Relaxed crystal structures

Ra2AgScO4 (P4/mmm), relaxed in r2SCAN:
{"group": "P4/mmm", "cell": {"a": 4.191, "c": 8.427}, "sites": [["Ag", "1a", 0, 0, 0], ["Ra", "2h", 0.5, 0.5, 0.2725], ["Sc", "1b", 0, 0, 0.5], ["O", "2e", 0, 0.5, 0.5], ["O", "2g", 0, 0, 0.2397]]}

Sr2AgScO4 (P4/mmm), relaxed in r2SCAN:
{"group": "P4/mmm", "cell": {"a": 4.009, "c": 8.365}, "sites": [["Ag", "1a", 0, 0, 0], ["Sr", "2h", 0.5, 0.5, 0.2926], ["Sc", "1b", 0, 0, 0.5], ["O", "2e", 0, 0.5, 0.5], ["O", "2g", 0, 0, 0.2402]]}

Ba2YAgO4 (P4/mmm), relaxed in r2SCAN:
{"group": "P4/mmm", "cell": {"a": 4.333, "c": 8.592}, "sites": [["Ag", "1a", 0, 0, 0], ["Ba", "2h", 0.5, 0.5, 0.2823], ["Y", "1b", 0, 0, 0.5], ["O", "2e", 0, 0.5, 0.5], ["O", "2g", 0, 0, 0.2332]]}

Ba2LuAgO4 (P4/mmm), relaxed in r2SCAN:
{"group": "P4/mmm", "cell": {"a": 4.28, "c": 8.518}, "sites": [["Ag", "1a", 0, 0, 0], ["Ba", "2h", 0.5, 0.5, 0.2818], ["Lu", "1b", 0, 0, 0.5], ["O", "2e", 0, 0.5, 0.5], ["O", "2g", 0, 0, 0.2356]]}

Sr2AgScO4 (P21/c), relaxed in r2SCAN:
{"group": "P2_1/c", "cell": {"a": 8.332, "b": 5.68, "c": 5.656, "beta": 91.21}, "sites": [["Ag", "2a", 0, 0, 0], ["Sc", "2b", 0.5, 0, 0], ["Sr", "4e", 0.2857, 0.4908, 0.0088], ["O", "4e", 0.2393, 0.0367, -0.0207], ["O", "4e", 0.5143, 0.289, 0.2111]]}

Sr2AgScO4 (P4/mmm), relaxed in LDA:
{"group": "P4/mmm", "cell": {"a": 3.95, "c": 8.175}, "sites": [["Ag", "1a", 0, 0, 0], ["Sr", "2h", 0.5, 0.5, 0.2918], ["Sc", "1b", 0, 0, 0.5], ["O", "2e", 0, 0.5, 0.5], ["O", "2g", 0, 0, 0.2403]]}
